Relaxed crystal structures

YCoNi4 (F-43m), relaxed in r2SCAN:
{"group": "F-43m", "cell": {"a": 6.818}, "sites": [["Y", "4a", 0, 0, 0], ["Co", "4c", 0.25, 0.25, 0.25], ["Ni", "16e", 0.6238, 0.6238, 0.6238]]}

Zr3Co5Ni16 (P-43m), relaxed in r2SCAN:
{"group": "P-43m", "cell": {"a": 6.623}, "sites": [["Co", "1a", 0, 0, 0], ["Zr", "3c", 0, 0.5, 0.5], ["Co", "4e", 0.235, 0.235, 0.235], ["Ni", "4e", 0.6242, 0.6242, 0.6242], ["Ni", "12i", 0.1224, 0.1224, 0.6282]]}

ZrCoNi4 (P63mc), relaxed in r2SCAN:
{"group": "P6_3mc", "cell": {"a": 4.719, "c": 7.719}, "sites": [["Zr", "2b", "1/3", "2/3", 0.0625], ["Co", "2b", "1/3", "2/3", 0.4382], ["Ni", "2a", 0, 0, -0.0109], ["Ni", "6c", 0.832, 0.168, 0.2447]]}
